Ni7GaP2 (I4/mmm)

The starting structure is a guess, made by putting other elements into another crystal's structure, and relaxing or resizing it with learned potentials.

Method
Structure relaxed by r2SCAN in our DFT code. Also run on that structure: the hybrid HSE06 (our DFT code). Relaxed separately: PBEsol (our DFT code).

Computing times, on virtual CPUs of a shared AMD EPYC server
Method | k-points | One run
r2SCAN (our DFT code) | 8×8×8 | 61 s on 1 CPU
r2SCAN (VASP) | 8×8×8 | not given
PBEsol (our DFT code) | 8×8×8 | 48 s on 1 CPU
r2SCAN+rVV10 (our DFT code) | 8×8×8 | 35 s on 1 CPU
HSE06 (our DFT code) | 8×8×8 | 76 s on 12 CPUs
One run is the wall time to compute the 10-atom cell from scratch, at fixed geometry with those k-points, plus any analysis of its bands, orbitals and charges, which differs between methods.

The properties listed below are for a state with no moment on Ni. The formation energy's elemental references include orthorhombic P. HSE06 tends to make a metal's bands too wide and its moments too large, so a GGA is often nearer to measurement. The density of states is a broadened average over interpolated bands, and can be 20% or more from the value at the Fermi level itself.

Structure
The crystal is tetragonal (I4/mmm). Its primitive cell in extended XYZ format, in Å:
10
Lattice="0 -3.6062 0 -3.6062 0 0 -1.8031 -1.8031 -8.7696" pbc="T T T"
P -1.803 -1.803 -5.753
P -3.606 -3.606 -3.017
Ni 0 0 0
Ni -1.803 -3.606 -4.385
Ni -3.606 -1.803 -4.385
Ni -1.803 -3.606 -7.004
Ni -3.606 -1.803 -1.766
Ni -3.606 -1.803 -7.004
Ni -1.803 -3.606 -1.766
Ga -1.803 -1.803 0

Stability
At 0 K, PBEsol finds no imaginary vibration at the zone centre.

Properties
Property | Method and value
Formation energy (eV/atom) | r2SCAN gives −0.463, PBEsol gives −0.509
Volume per atom (Å³) | r2SCAN gives 11.40, PBEsol gives 11.31
Bulk modulus (GPa) | PBEsol gives 209
Density of states at E_F (states/eV per atom) | r2SCAN gives 0.49, HSE06 gives 0.28, PBEsol gives 0.53
Shear modulus (GPa) | PBEsol gives 82
Debye temperature from elasticity (K) | PBEsol gives 478

It has no band gap in r2SCAN, and the states at the Fermi level are mainly Ni d. It has none in HSE06 either.